Relaxed structures from a DFT study of Y in place of Hf paired with a vacancy of O at the 180° domain wall on (010) in polar orthorhombic (Pca21) HfO2

They can include metastable forms and reference structures, such as a clean host or a free molecule. Learned potentials proposed many of the starting structures, and made any amorphous part.

The defect with the wall at one place (Hf71O143Y, charge +1), relaxed in r2SCAN+rVV10:
215
Lattice="5.0433 5.2312 0 -5.0433 5.2312 0 -0.0006 0.0002 45.3435" pbc="T T T"
O -1.268 1.562 0.009
O 1.241 3.786 0.008
O -3.787 6.317 0.002
O 1.256 6.317 0.002
O -1.268 6.793 0.009
O 1.241 9.017 0.008
Hf 0.072 2.534 1.224
Hf -2.457 5.331 1.221
Hf 2.587 5.331 1.221
Hf 0.072 7.765 1.224
O 1.793 1.893 2.239
O -0.726 5.959 2.235
O 4.317 5.959 2.235
O 1.793 7.124 2.239
O -0.803 3.379 2.83
O -3.323 4.473 2.829
O 1.72 4.473 2.829
O -0.803 8.61 2.83
Hf -2.528 2.769 3.885
Hf 2.515 2.769 3.885
Hf -0.007 5.082 3.881
Hf -0.007 10.313 3.881
O -1.253 1.413 4.868
O -3.774 6.434 4.868
O 1.269 6.434 4.868
O -1.253 6.644 4.868
O 1.271 3.827 5.244
O -1.25 4.019 5.244
O 3.794 4.019 5.244
O 1.271 9.058 5.244
Hf 0.011 2.45 6.22
Hf -2.512 5.393 6.221
Hf 2.532 5.393 6.221
Hf 0.011 7.681 6.22
O 1.827 1.915 7.215
O -0.694 5.925 7.215
O 4.349 5.925 7.215
O 1.827 7.146 7.215
O -0.686 3.306 7.919
O -3.206 4.532 7.919
O 1.837 4.532 7.919
O -0.685 8.537 7.919
Hf -2.5 2.773 8.894
Hf 2.543 2.773 8.894
Hf 0.021 5.062 8.893
Hf 0.021 10.293 8.893
O -1.243 1.397 9.891
O -3.764 6.434 9.892
O 1.279 6.434 9.892
O -1.243 6.628 9.891
O 1.29 3.808 10.265
O -1.231 4.024 10.265
O 3.812 4.024 10.265
O 1.29 9.039 10.265
Hf 0.011 2.453 11.23
Hf -2.511 5.373 11.234
Hf 2.532 5.373 11.234
Hf 0.011 7.685 11.23
O 1.72 1.83 12.316
O -0.8 5.997 12.317
O 4.244 5.996 12.317
O 1.72 7.062 12.315
O -0.694 3.339 12.887
O -3.212 4.489 12.893
O 1.83 4.489 12.892
O -0.693 8.57 12.887
Hf -2.404 2.687 13.886
Hf -4.933 5.125 13.891
Hf 0.109 5.124 13.89
Hf -2.403 7.918 13.885
O -1.262 1.439 15.136
O 1.314 3.657 15.121
O -1.204 4.137 15.13
O 3.838 4.138 15.129
O -1.262 6.67 15.135
O 1.313 8.888 15.121
O -3.787 6.355 15.158
O 1.257 6.354 15.155
Hf -0.035 2.672 16.312
Hf -2.563 5.108 16.316
Hf 2.48 5.109 16.313
Hf -0.035 7.904 16.312
O -1.769 3.298 17.355
O -4.288 4.469 17.359
O 0.759 4.466 17.36
O -1.768 8.531 17.356
O 0.792 1.835 17.971
O -1.726 5.936 17.966
O 3.32 5.936 17.966
O 0.797 7.061 17.964
Hf 0.021 0.114 18.978
Hf 0.025 5.341 18.98
Hf 2.547 7.647 18.975
Hf -2.5 7.659 18.977
O 1.287 3.783 20.001
O -1.235 3.973 19.989
O 3.803 3.988 19.992
O 1.284 9.012 19.987
O -1.266 1.359 20.387
O -3.786 6.399 20.376
O 1.261 6.396 20.365
O -1.263 6.591 20.368
Hf 0.013 2.731 21.324
Hf -2.514 5.013 21.298
Hf 2.535 5.029 21.331
Hf 0.012 7.966 21.307
O -1.811 3.267 22.342
O -4.326 4.49 22.338
O 0.716 4.486 22.335
O -1.809 8.498 22.327
O -1.824 5.871 23.026
O 0.716 7.116 23.015
O 0.674 1.879 23.066
O 3.221 5.862 23.102
Hf 0.022 0.096 24.011
Hf -0.026 5.373 23.965
Hf -2.505 7.6 23.978
Hf 2.534 7.629 24.009
O 1.292 3.787 24.975
O -1.236 3.951 25.011
O 1.274 9 25.007
O -1.247 9.149 24.997
O 1.234 6.402 25.331
O -3.761 6.354 25.375
O -1.251 6.624 25.381
O 3.76 6.517 25.552
Hf 2.434 4.957 26.197
Hf 0.039 2.724 26.372
Hf -2.445 5.027 26.377
Hf 0.057 7.987 26.373
O -4.024 4.308 27.443
O 0.782 4.473 27.36
O -1.641 3.241 27.46
O 3.45 3.702 27.556
O 0.995 6.969 27.935
O 0.858 1.867 27.955
O -1.673 6.091 27.96
Y -0.01 0.103 29.055
Hf -0.007 5.42 29.067
Hf -2.557 7.736 29.113
Hf 2.383 7.918 29.139
O 1.137 3.859 30.009
O -1.369 4.164 30.066
O -1.377 1.51 30.192
O 3.627 4.046 30.161
O 1.166 9.074 30.188
O 1.186 6.499 30.424
O -1.293 6.691 30.399
O 1.247 1.328 30.496
Hf -0.097 2.807 31.42
Hf 2.403 5.11 31.453
Hf -2.596 5.151 31.488
Hf -0.123 8.049 31.516
O -1.898 3.342 32.391
O -4.408 4.585 32.447
O 0.611 4.564 32.389
O 3.132 3.358 32.468
O 0.64 1.971 33.12
O -1.843 5.992 33.126
O 3.205 6.003 33.056
O 0.665 7.167 33.129
Hf -0.058 0.218 34.137
Hf -0.047 5.431 34.144
Hf 2.473 7.73 34.126
Hf -2.589 7.723 34.161
O 1.19 3.879 35.081
O -1.329 4.051 35.071
O 3.714 4.06 35.083
O 1.197 9.104 35.078
O 1.208 1.261 35.485
O -1.317 1.438 35.464
O 1.218 6.491 35.475
O -1.304 6.656 35.484
Hf -0.06 2.82 36.474
Hf -2.576 5.098 36.469
Hf 2.468 5.104 36.473
Hf -0.05 8.054 36.467
O -1.88 3.34 37.427
O 3.163 3.339 37.427
O -4.399 4.577 37.431
O 0.641 4.577 37.428
O 0.652 1.957 38.144
O -1.87 5.958 38.146
O 3.182 5.964 38.141
O 0.656 7.186 38.14
Hf -0.041 0.197 39.147
Hf -0.045 5.429 39.145
Hf -2.564 7.716 39.143
Hf 2.478 7.716 39.146
O 1.213 3.861 40.106
O -1.308 4.049 40.105
O 3.735 4.051 40.105
O 1.213 9.091 40.107
O -1.296 1.441 40.486
O -3.817 6.469 40.486
O 1.227 6.469 40.484
O -1.295 6.673 40.486
Hf -0.024 2.797 41.483
Hf -2.546 5.109 41.481
Hf 2.497 5.109 41.48
Hf -0.025 8.028 41.484
O -1.762 3.398 42.516
O -4.282 4.508 42.516
O 0.761 4.508 42.516
O -1.762 8.629 42.516
O 0.701 1.922 43.12
O -1.817 5.984 43.116
O 3.225 5.983 43.116
O 0.702 7.153 43.12
Hf -0.093 0.114 44.143
Hf 2.435 2.547 44.146
Hf -0.093 5.345 44.143
Hf 2.435 7.778 44.146
O -1.283 4.093 45.335
O 3.76 4.093 45.335

The defect with the wall at one place (Hf71O143Y, charge +1), relaxed in r2SCAN+rVV10:
215
Lattice="5.0433 5.2312 0 -5.0433 5.2312 0 -0.0006 0.0002 45.3435" pbc="T T T"
O 1.241 3.77 0.016
O -1.28 4.093 0.021
O 3.764 4.094 0.024
O 1.241 9.001 0.017
Hf 0.004 2.537 1.173
Hf -2.516 5.33 1.176
Hf 2.525 5.331 1.173
Hf 0.002 7.766 1.175
O 1.728 1.897 2.232
O -0.788 5.966 2.224
O 4.243 5.976 2.236
O 1.73 7.131 2.229
O -0.817 3.371 2.837
O -3.339 4.494 2.835
O 1.702 4.497 2.83
O -0.82 8.603 2.835
Hf -2.557 2.771 3.837
Hf 2.476 2.778 3.839
Hf -0.041 5.092 3.84
Hf -0.045 10.323 3.836
O -1.296 1.425 4.89
O -3.833 6.441 4.867
O 1.221 6.445 4.868
O -1.307 6.652 4.855
O 1.248 3.828 5.232
O -1.267 4.035 5.248
O 3.776 4.047 5.247
O 1.254 9.062 5.233
Hf -0.024 2.471 6.192
Hf -2.56 5.393 6.171
Hf 2.493 5.412 6.196
Hf -0.023 7.705 6.172
O 1.78 1.903 7.201
O -0.772 5.962 7.195
O 1.769 7.159 7.229
O 4.252 5.986 7.315
O -0.708 3.299 7.938
O -3.218 4.521 7.925
O 1.774 4.53 7.874
O -0.703 8.564 7.895
Hf 2.55 2.784 8.817
Hf -0.039 5.109 8.815
Hf -2.505 2.779 8.892
Hf 0.033 10.302 8.897
O 1.256 6.436 9.825
O -3.785 6.488 9.867
O -1.258 6.693 9.892
O -1.251 1.411 10.249
O 1.273 3.859 10.184
O -1.245 4.083 10.228
O 3.779 4.094 10.246
O 1.271 9.038 10.264
Hf 0.078 2.629 11.215
Hf 2.358 5.34 11.157
Hf -2.529 5.397 11.242
Hf -0.003 7.688 11.269
O -0.741 5.92 12.229
O 1.556 1.731 12.349
O 1.79 7.028 12.266
O 1.674 4.419 12.83
O -0.898 8.636 12.783
O -0.755 3.157 12.932
O -3.173 4.407 12.858
Hf -2.57 2.748 13.981
Hf 2.468 2.771 13.997
Hf -0.056 5.046 13.967
Y 0.046 10.303 13.988
O -1.304 1.408 14.934
O 1.233 6.409 14.897
O -1.252 6.612 14.861
O -3.73 6.506 15.01
O 1.2 3.849 15.28
O -1.302 4.004 15.284
O 1.246 9.042 15.337
O 3.695 3.912 15.352
Hf -0.023 2.438 16.319
Hf -2.531 5.398 16.338
Hf 2.499 5.384 16.308
Hf -0.037 7.665 16.312
O 1.799 1.924 17.314
O -0.713 5.907 17.257
O 4.335 5.897 17.253
O 1.804 7.145 17.264
O -0.743 3.309 17.981
O -3.252 4.531 17.995
O 1.785 4.526 17.983
O -0.716 8.523 18.005
Hf -2.566 2.773 18.989
Hf 2.489 2.78 19.008
Hf -0.036 5.052 18.997
Hf -0.035 10.286 18.994
O -1.29 1.384 19.927
O -3.813 6.446 19.947
O 1.231 6.447 19.935
O -1.288 6.611 19.934
O 1.216 3.839 20.342
O -1.303 3.994 20.339
O 3.743 4.003 20.349
O 1.219 9.065 20.341
Hf -0.039 2.437 21.322
Hf -2.557 5.392 21.323
Hf 2.485 5.398 21.324
Hf -0.036 7.671 21.323
O 1.793 1.923 22.288
O -0.728 5.914 22.288
O 4.311 5.917 22.289
O 1.793 7.154 22.287
O -0.733 3.304 23.005
O -3.256 4.534 23.006
O 1.789 4.535 23.005
O -0.731 8.534 23.006
Hf -2.556 2.776 23.999
Hf 2.487 2.775 23.998
Hf -0.035 5.062 23.999
Hf -0.035 10.293 23.999
O -1.292 1.398 24.968
O -3.814 6.44 24.968
O 1.229 6.441 24.967
O -1.292 6.629 24.968
O 1.222 3.817 25.347
O -1.3 4.021 25.347
O 3.744 4.021 25.348
O 1.222 9.049 25.348
Hf -0.049 2.459 26.337
Hf -2.571 5.38 26.336
Hf 2.472 5.38 26.336
Hf -0.049 7.69 26.336
O 1.685 1.856 27.382
O -0.837 5.983 27.381
O 4.206 5.984 27.382
O 1.685 7.087 27.381
O -0.766 3.336 27.98
O -3.288 4.503 27.979
O 1.755 4.503 27.979
O -0.765 8.567 27.98
Hf -2.493 2.704 28.999
Hf 2.55 2.704 28.999
Hf 0.03 5.139 28.998
Hf 0.03 10.37 28.998
O -1.309 1.46 30.213
O 1.215 3.685 30.212
O -1.308 4.16 30.21
O 3.736 4.16 30.21
O -3.83 6.385 30.209
O 1.213 6.385 30.209
O -1.309 6.692 30.213
O 1.215 8.916 30.212
Hf -0.124 2.706 31.422
Hf -2.644 5.142 31.421
Hf 2.4 5.142 31.421
Hf -0.124 7.937 31.422
O -1.847 3.343 32.444
O 3.196 3.343 32.444
O 0.674 4.508 32.443
O 0.674 9.739 32.443
O 0.743 1.861 33.039
O -1.779 5.99 33.039
O 3.264 5.99 33.039
O 0.743 7.092 33.039
Hf -0.046 0.154 34.083
Hf -0.046 5.385 34.083
Hf -2.568 7.697 34.084
Hf 2.475 7.697 34.084
O 1.205 3.823 35.076
O -1.317 4.03 35.076
O 3.726 4.03 35.076
O 1.205 9.054 35.076
O -1.325 1.408 35.452
O -3.847 6.445 35.452
O 1.196 6.445 35.452
O -1.325 6.639 35.452
Hf -0.059 2.781 36.422
Hf -2.58 5.072 36.422
Hf 2.463 5.072 36.422
Hf -0.059 8.012 36.422
O -1.872 3.319 37.425
O 3.171 3.319 37.425
O 0.65 4.535 37.425
O 0.649 9.766 37.424
O 0.638 1.926 38.128
O -1.884 5.929 38.128
O 3.16 5.929 38.128
O 0.638 7.157 38.127
Hf -0.067 0.168 39.095
Hf -0.067 5.399 39.095
Hf -2.588 7.687 39.096
Hf 2.455 7.687 39.095
O 1.202 3.831 40.102
O -1.319 4.025 40.102
O 3.724 4.025 40.103
O 1.202 9.062 40.102
O -1.336 1.423 40.474
O -3.858 6.433 40.474
O 1.185 6.433 40.474
O -1.336 6.654 40.474
Hf -0.051 2.772 41.435
Hf -2.573 5.085 41.436
Hf 2.47 5.085 41.437
Hf -0.051 8.003 41.435
O -1.751 3.402 42.531
O -4.273 4.454 42.532
O 0.77 4.454 42.532
O -1.751 8.633 42.532
O 0.655 1.884 43.097
O -1.867 5.971 43.097
O 3.177 5.971 43.098
O 0.656 7.116 43.096
Hf 2.366 2.531 44.089
Hf -0.154 5.328 44.09
Hf 4.891 5.327 44.092
Hf 2.367 7.763 44.09
O -1.355 1.559 45.335
O -3.879 6.305 45.338
O 1.164 6.305 45.335
O -1.357 6.791 45.334

The defect with the wall at one place (Hf71O143Y, charge +1), relaxed in r2SCAN+rVV10:
215
Lattice="5.0433 5.2312 0 -5.0433 5.2312 0 -0.0006 0.0002 45.3435" pbc="T T T"
O -1.283 1.547 0.002
O 1.255 3.771 0.012
O -1.283 6.779 0.002
O 1.255 9.002 0.012
Hf 0.067 2.518 1.204
Hf -2.464 5.315 1.2
Hf 2.58 5.315 1.2
Hf 0.067 7.749 1.204
O 1.788 1.876 2.231
O -0.73 5.94 2.226
O 4.313 5.94 2.226
O 1.788 7.108 2.231
O -0.792 3.355 2.828
O -3.312 4.463 2.828
O 1.732 4.463 2.828
O -0.792 8.586 2.828
Hf -2.526 2.752 3.866
Hf 2.517 2.752 3.866
Hf -0.005 5.065 3.863
Hf -0.005 10.296 3.862
O -1.256 1.393 4.862
O -3.777 6.418 4.862
O 1.267 6.418 4.862
O -1.256 6.625 4.862
O 1.278 3.808 5.239
O -1.242 4.002 5.239
O 3.801 4.002 5.239
O 1.279 9.04 5.239
Hf 0.013 2.433 6.202
Hf -2.51 5.374 6.203
Hf 2.534 5.374 6.203
Hf 0.013 7.664 6.202
O 1.826 1.893 7.211
O -0.694 5.91 7.21
O 4.349 5.91 7.211
O 1.827 7.125 7.21
O -0.678 3.286 7.913
O -3.197 4.514 7.914
O 1.845 4.514 7.913
O -0.677 8.517 7.913
Hf -2.491 2.754 8.876
Hf 2.552 2.754 8.876
Hf 0.028 5.043 8.873
Hf 0.03 10.274 8.875
O -1.239 1.379 9.891
O -3.761 6.414 9.891
O 1.282 6.414 9.886
O -1.241 6.61 9.887
O 1.302 3.784 10.258
O -1.217 4.007 10.26
O 3.825 4.009 10.26
O 1.303 9.016 10.259
Hf 0.019 2.436 11.215
Hf -2.502 5.353 11.218
Hf 2.536 5.354 11.215
Hf 0.018 7.665 11.214
O 1.71 1.794 12.325
O -0.803 5.984 12.315
O 4.225 5.993 12.331
O 1.713 7.032 12.317
O -0.681 3.319 12.882
O -3.2 4.458 12.883
O 1.836 4.459 12.875
O -0.682 8.556 12.877
Hf -2.384 2.658 13.869
Hf -4.912 5.106 13.864
Hf 0.127 5.106 13.871
Hf -2.391 7.909 13.867
O 1.344 3.645 15.123
O -1.181 4.121 15.124
O 3.86 4.138 15.119
O 1.258 6.331 15.141
O -1.267 6.659 15.13
O 1.338 8.867 15.114
O -1.274 1.436 15.176
O -3.795 6.335 15.157
Hf -0.015 2.665 16.309
Hf -2.556 5.087 16.281
Hf 2.503 5.11 16.315
Hf -0.024 7.889 16.285
O -1.744 8.531 17.347
O -1.742 3.298 17.376
O 0.782 4.45 17.356
O -4.261 4.452 17.365
O -1.716 5.938 17.925
O 0.83 7.049 17.914
O 0.781 1.818 17.978
O 3.321 5.914 18.025
Hf -0.008 5.344 18.928
Hf -2.481 7.623 18.945
Hf 0.042 0.069 18.983
Hf 2.553 7.64 18.983
O 1.306 3.762 19.976
O -1.227 3.975 20.009
O 1.279 8.965 20.016
O -1.238 9.172 19.999
O -3.754 6.328 20.339
O 1.235 6.372 20.279
O -1.243 6.638 20.339
O 3.757 6.538 20.528
Hf 2.437 4.968 21.192
Hf 0.053 2.715 21.355
Hf -2.438 5.034 21.364
Hf 0.06 7.965 21.369
O 0.815 4.443 22.363
O -1.595 3.259 22.461
O -3.976 4.269 22.466
O 3.487 3.714 22.553
O 0.894 1.833 22.918
O -1.617 6.12 22.914
O 1.067 6.922 22.881
Y -0.011 0.095 24.033
Hf 0.008 5.411 24.045
Hf -2.549 7.739 24.091
Hf 2.386 7.93 24.105
O 1.139 3.849 24.995
O -1.366 4.176 25.05
O -1.372 1.52 25.163
O 3.626 4.052 25.151
O 1.165 9.069 25.176
O 1.187 6.497 25.397
O -1.291 6.697 25.373
O 1.25 1.324 25.473
Hf -0.099 2.802 26.399
Hf 2.4 5.112 26.437
Hf -2.597 5.151 26.468
Hf -0.124 8.049 26.498
O -1.896 3.342 27.374
O -4.406 4.584 27.433
O 0.612 4.563 27.372
O 3.134 3.359 27.454
O 3.208 6.004 28.037
O 0.642 1.969 28.101
O -1.84 5.993 28.106
O 0.669 7.164 28.109
Hf -0.057 0.218 29.119
Hf -0.047 5.43 29.125
Hf -2.589 7.722 29.142
Hf 2.473 7.73 29.106
O 1.19 3.879 30.062
O -1.328 4.05 30.052
O 3.715 4.059 30.065
O 1.198 9.103 30.06
O -1.319 1.435 30.447
O 1.207 1.262 30.469
O 1.217 6.492 30.458
O -1.306 6.653 30.467
Hf -2.578 5.094 31.45
Hf -0.053 8.054 31.447
Hf -0.062 2.821 31.453
Hf 2.465 5.101 31.452
O -1.89 3.333 32.403
O 3.152 3.333 32.403
O -4.409 4.581 32.407
O 0.63 4.581 32.404
O 0.645 1.96 33.131
O -1.877 5.952 33.133
O 3.175 5.958 33.128
O 0.65 7.188 33.127
Hf -0.038 0.202 34.129
Hf -0.042 5.433 34.127
Hf -2.561 7.709 34.125
Hf 2.481 7.708 34.128
O 1.216 3.873 35.069
O -1.305 4.034 35.069
O 3.739 4.035 35.069
O 1.216 9.103 35.07
O -1.296 1.417 35.478
O -3.816 6.488 35.478
O 1.227 6.488 35.477
O -1.295 6.649 35.478
Hf 2.485 5.089 36.45
Hf -0.036 2.813 36.452
Hf -2.558 5.089 36.451
Hf -0.037 8.044 36.452
O -1.865 3.331 37.42
O 3.178 3.331 37.42
O -4.386 4.568 37.421
O 0.657 4.568 37.42
O 0.658 1.95 38.139
O -1.862 5.947 38.139
O 3.181 5.946 38.139
O 0.658 7.181 38.139
Hf -0.036 0.189 39.127
Hf -0.036 5.42 39.127
Hf -2.557 7.705 39.126
Hf 2.486 7.705 39.126
O 1.225 3.851 40.1
O -1.296 4.038 40.099
O 3.747 4.038 40.099
O 1.225 9.082 40.1
O -1.293 1.432 40.48
O -3.814 6.457 40.48
O 1.229 6.457 40.48
O -1.293 6.663 40.479
Hf -0.018 2.787 41.465
Hf -2.54 5.097 41.461
Hf 2.503 5.097 41.461
Hf -0.018 8.018 41.465
O -1.748 3.393 42.515
O -4.267 4.49 42.514
O 0.776 4.49 42.514
O -1.748 8.624 42.514
O 0.698 1.911 43.112
O -1.821 5.974 43.107
O 3.223 5.974 43.107
O 0.698 7.142 43.112
Hf 2.431 2.535 44.126
Hf -0.1 5.333 44.122
Hf 4.943 5.333 44.122
Hf 2.431 7.766 44.126
O -1.27 4.078 45.334
O 3.773 4.078 45.334
O -3.801 6.302 45.336
O 1.242 6.302 45.336

The defect with the wall at one place (Hf71O143Y, charge +1), relaxed in r2SCAN+rVV10:
215
Lattice="5.0433 5.2312 0 -5.0433 5.2312 0 -0.0006 0.0002 45.3435" pbc="T T T"
O -1.292 1.561 0
O 1.235 3.783 -0.001
O -1.285 4.095 0.013
O 3.759 4.095 0.013
O -3.816 6.317 0.006
O 1.227 6.317 0.006
O -1.292 6.792 0
O 1.235 9.014 -0.001
Hf 0.04 2.547 1.213
Hf -2.477 5.341 1.215
Hf 2.567 5.341 1.215
Hf 0.04 7.779 1.213
O 1.766 1.916 2.238
O -0.758 5.983 2.241
O 4.286 5.983 2.241
O 1.766 7.147 2.239
O -0.826 3.396 2.837
O -3.349 4.503 2.838
O 1.695 4.503 2.838
O -0.826 8.627 2.837
Hf -2.564 2.795 3.879
Hf 2.48 2.795 3.879
Hf -0.041 5.105 3.881
Hf -0.041 10.336 3.882
O -1.296 1.438 4.878
O -3.818 6.465 4.878
O 1.225 6.465 4.878
O -1.296 6.669 4.878
O 1.236 3.855 5.254
O -1.286 4.048 5.255
O 3.757 4.048 5.255
O 1.236 9.086 5.254
Hf -0.034 2.482 6.224
Hf -2.555 5.424 6.223
Hf 2.488 5.424 6.223
Hf -0.034 7.713 6.224
O 1.785 1.952 7.223
O -0.737 5.957 7.224
O 4.306 5.957 7.223
O 1.785 7.183 7.224
O -0.735 3.336 7.939
O -3.258 4.575 7.94
O 1.786 4.575 7.939
O -0.735 8.567 7.94
Hf -2.565 2.819 8.903
Hf 2.478 2.819 8.902
Hf -0.043 5.094 8.904
Hf -0.043 10.325 8.904
O 1.208 1.261 9.891
O -1.313 1.423 9.891
O 1.208 6.492 9.893
O -1.314 6.654 9.892
O 1.224 3.873 10.295
O -1.298 4.043 10.295
O 3.745 4.042 10.296
O 1.225 9.105 10.297
Hf -0.049 2.483 11.234
Hf -2.571 5.436 11.233
Hf 2.473 5.434 11.235
Hf -0.05 7.715 11.236
O 1.772 1.957 12.245
O -0.75 5.965 12.247
O 4.297 5.963 12.244
O 1.775 7.188 12.247
O -0.736 3.341 12.964
O -3.253 4.589 12.97
O 1.789 4.583 12.964
O -0.727 8.566 12.968
Hf -2.565 2.83 13.912
Hf 2.479 2.818 13.917
Hf -0.043 5.095 13.915
Hf -0.042 10.336 13.917
O 1.2 1.261 14.928
O -1.318 1.444 14.909
O 1.204 6.494 14.924
O -1.319 6.655 14.932
O 1.225 3.863 15.303
O -1.292 4.061 15.328
O 3.748 4.054 15.307
O 1.231 9.1 15.327
Hf 2.471 5.433 16.238
Hf -0.047 7.715 16.24
Hf -0.065 2.501 16.26
Hf -2.581 5.426 16.273
O 1.704 1.929 17.297
O -0.812 6.02 17.347
O 4.254 5.996 17.265
O 1.719 7.159 17.328
O 1.755 4.573 17.924
O -0.728 8.615 17.935
O -0.771 3.368 18.005
O -3.235 4.587 18.012
Hf 2.57 2.797 18.866
Hf -0.007 5.09 18.948
Hf -0.04 10.37 18.918
Hf -2.556 2.778 18.962
O -1.281 1.451 19.967
O 1.271 3.731 20.147
O -3.838 6.435 20.06
O 1.22 6.394 20.126
O -1.297 6.708 20.073
O 3.718 4.167 20.231
O 1.161 8.986 20.271
O -1.26 4.088 20.459
Hf 0.029 2.507 21.252
Hf 2.382 5.26 21.403
Hf -2.624 5.355 21.362
Hf -0.115 7.783 21.37
O 0.844 4.231 22.469
O 1.285 1.588 22.61
O 3.671 6.64 22.568
O -1.354 8.911 22.635
O -1.305 6.22 22.697
O 1.135 6.779 22.74
O -3.299 4.093 22.756
Y -5.006 5.261 23.927
Hf 0.075 5.328 24.02
Hf -2.44 7.72 24.056
Hf 2.443 7.728 24.07
O -1.312 4.036 24.852
O 1.239 3.753 25.002
O 3.717 3.998 25.143
O 1.225 8.921 25.199
O -1.274 1.405 25.326
O 1.297 6.399 25.286
O -3.702 6.467 25.339
O -1.207 6.611 25.297
Hf 0 2.715 26.377
Hf -2.55 5.04 26.391
Hf 2.51 5.072 26.427
Hf -0.078 7.99 26.48
O -1.794 3.305 27.335
O 0.675 4.533 27.323
O -4.332 4.537 27.413
O -1.837 8.556 27.44
O -1.775 5.952 28.021
O 0.725 1.901 28.06
O 3.264 5.943 28.066
O 0.765 7.107 28.058
Hf 0.003 0.157 29.108
Hf 0.009 5.376 29.072
Hf -2.527 7.662 29.115
Hf 2.543 7.683 29.078
O 1.245 3.826 30.026
O -1.274 4.008 30.023
O 3.771 4.008 30.05
O 1.253 9.049 30.04
O -1.257 1.395 30.436
O -3.778 6.444 30.442
O 1.27 6.445 30.421
O -1.249 6.603 30.423
Hf -0.006 2.782 31.432
Hf -2.524 5.046 31.431
Hf 2.514 5.06 31.428
Hf -0.003 8.005 31.424
O -1.834 3.294 32.386
O -4.358 4.536 32.387
O 0.681 4.543 32.382
O -1.843 8.52 32.383
O 0.692 1.917 33.108
O -1.828 5.919 33.106
O 3.216 5.918 33.107
O 0.697 7.145 33.105
Hf -0.002 0.162 34.109
Hf -0.003 5.395 34.11
Hf -2.524 7.674 34.108
Hf 2.519 7.673 34.112
O 1.248 3.836 35.054
O -1.274 4.003 35.055
O 3.77 4.003 35.055
O 1.248 9.066 35.056
O -1.262 1.385 35.461
O -3.784 6.454 35.46
O 1.26 6.455 35.46
O -1.261 6.616 35.459
Hf -0.008 2.783 36.44
Hf -2.53 5.059 36.441
Hf 2.514 5.059 36.441
Hf -0.009 8.015 36.44
O -1.837 3.304 37.412
O -4.36 4.541 37.412
O 0.683 4.541 37.411
O -1.838 8.535 37.412
O 0.681 1.922 38.127
O -1.841 5.925 38.128
O 3.202 5.924 38.128
O 0.681 7.153 38.128
Hf -0.022 0.165 39.12
Hf -0.021 5.396 39.12
Hf -2.544 7.684 39.121
Hf 2.5 7.684 39.121
O 1.233 3.83 40.097
O -1.289 4.022 40.097
O 3.754 4.022 40.097
O 1.233 9.061 40.097
O -1.283 1.413 40.474
O -3.805 6.439 40.473
O 1.238 6.439 40.473
O -1.283 6.645 40.474
Hf -0.014 2.773 41.462
Hf -2.535 5.083 41.465
Hf 2.508 5.083 41.464
Hf -0.014 8.004 41.462
O -1.745 3.379 42.516
O -4.268 4.478 42.516
O 0.775 4.478 42.516
O -1.745 8.61 42.516
O 0.698 1.894 43.108
O -1.826 5.963 43.111
O 3.217 5.962 43.111
O 0.698 7.125 43.108
Hf 2.415 2.537 44.127
Hf -0.101 5.33 44.13
Hf 4.942 5.331 44.13
Hf 2.415 7.768 44.127
